Hg3Ti2Sb4 (P-43m)

Hg3Ti2Sb4 was modelled from Hg3Ti2P4 (P-43m; itself a randomly generated crystal) by replacing P by Sb.

Structure relaxed by PBEsol in the program VASP. Also run on that structure: LDA (GPAW). Relaxed separately: the machine-learned potential MACE-MPA-0 and r2SCAN+rVV10 (VASP).

Computing times, on virtual CPUs of a shared server
Method | k-points | One run
PBEsol (VASP) | 5×5×5 | not given
LDA (GPAW) | 5×5×5 | 1.9 min on 4 CPUs
r2SCAN+rVV10 (VASP) | 5×5×5 | not given
MACE-MPA-0 | n/a | under 1 s on 1 CPU
One run is the wall time to compute the 9-atom cell from scratch, at fixed geometry with those k-points, plus any analysis of its bands, orbitals and charges, which differs between methods.

The density of states is a broadened average over interpolated bands, and can be 20% or more from the value at the Fermi level itself. The spins were started parallel, and another order may lie lower.

Property | PBEsol | MACE-MPA-0 | r2SCAN+rVV10 | LDA
Formation energy (eV/atom) | 0.069 | 0.030 | n/a | n/a
Spin moment per atom (μB) | 0.22 | n/a | 0.22 | 0.19
Volume per atom (Å³) | 28.79 | 30.31 | 29.67 | n/a
Bulk modulus (GPa) | n/a | 48 | n/a | n/a
Density of states at E_F (states/eV per atom) | 0.51 | n/a | 0.26 | 0.63

It has no band gap in PBEsol, and the states at the Fermi level are mainly Ti d.

At 0 K, MACE-MPA-0 finds no imaginary vibration in a supercell of 72 atoms. In PBEsol it is unstable against its elements.

data_Hg3Ti2Sb4
_symmetry_space_group_name_H-M 'P-43m'
_symmetry_Int_Tables_number 215
_cell_length_a 6.375
_cell_length_b 6.375
_cell_length_c 6.375
_cell_angle_alpha 90
_cell_angle_beta 90
_cell_angle_gamma 90
loop_
_atom_site_label
_atom_site_fract_x
_atom_site_fract_y
_atom_site_fract_z
Sb1 0.2552 0.2552 0.2552
Ti1 0 0 0
Ti2 0.5 0.5 0.5
Hg1 0 0 0.5